Relaxed surfaces of TaGeHf (I4/mmm)

Miller indices refer to the conventional cell with roughly a = 3.9 Å, c = 14.4 Å. A slab's termination, or an adsorbate's site, needn't be the most stable one. Unless it was free, the lattice is the bulk crystal's, which may come from another functional.

A (318) slab (22 Ge, 22 Hf and 22 Ta atoms), relaxed in r2SCAN:
66
Lattice="9.5517 0 0 -4.6705 11.2646 0 0 0 26.354" pbc="T T F"
Ge 0.183 4.069 7.631
Ta 4.118 0.984 8.157
Ge 0.945 0.5 8.445
Hf -1.767 5.77 8.431
Ta 1.194 6.416 8.427
Hf 4.401 7.02 8.395
Ge 2.446 8.896 8.586
Ta 2.252 2.761 8.957
Hf 5.34 3.511 9.132
Ta -0.214 8.628 9.062
Hf 8.467 2.176 9.26
Ge -2.881 8.174 9.287
Ge 3.211 5.161 9.788
Ta -1.745 10.734 9.904
Hf 1.44 11.193 10.001
Hf 4.572 9.897 10.117
Ta 0.588 4.604 10.327
Ge 4.099 1.738 10.744
Ge 7.442 4.324 10.673
Ta 1.363 1.331 11.141
Ta -0.922 6.88 11.062
Hf 2.187 7.457 11.071
Hf 5.462 6.231 11.166
Ge 8.207 0.735 11.614
Ge 0.202 9.375 11.629
Ta -2.475 9.025 11.923
Hf 2.965 3.822 12.168
Hf 6.192 2.517 12.385
Ta -0.277 3.095 12.401
Ge 4.355 8.446 12.489
Ge 0.954 5.639 12.791
Hf 3.77 0.278 13.065
Ta -1.735 5.221 13.177
Ta -4.07 10.853 13.177
Hf 2.312 10.164 13.289
Ge 5.127 4.803 13.563
Ge 1.726 1.996 13.865
Ta 6.359 7.347 13.953
Hf -0.11 7.925 13.969
Hf 3.116 6.62 14.186
Ta 8.556 1.417 14.431
Ge 5.879 1.067 14.725
Ge -2.126 9.707 14.74
Hf 0.62 4.211 15.188
Ta 4.718 9.111 15.213
Hf 3.894 2.985 15.283
Ta 7.003 3.562 15.292
Ge 1.982 8.704 15.61
Ge -1.361 6.118 15.681
Ta 5.493 5.838 16.027
Hf 1.509 0.545 16.237
Hf -0.029 10.514 16.353
Ta 3.155 10.973 16.45
Ge 2.87 5.281 16.566
Ge -0.59 2.268 17.067
Hf -2.386 8.266 17.094
Hf 0.742 6.931 17.222
Ta 6.295 1.814 17.292
Ta 3.829 7.681 17.397
Ge 3.635 1.546 17.768
Ta 4.888 4.026 17.927
Hf -1.704 4.672 17.923
Ge 5.136 9.942 17.909
Hf 1.68 3.422 17.959
Ta 1.963 9.458 18.197
Ge 5.898 6.373 18.723
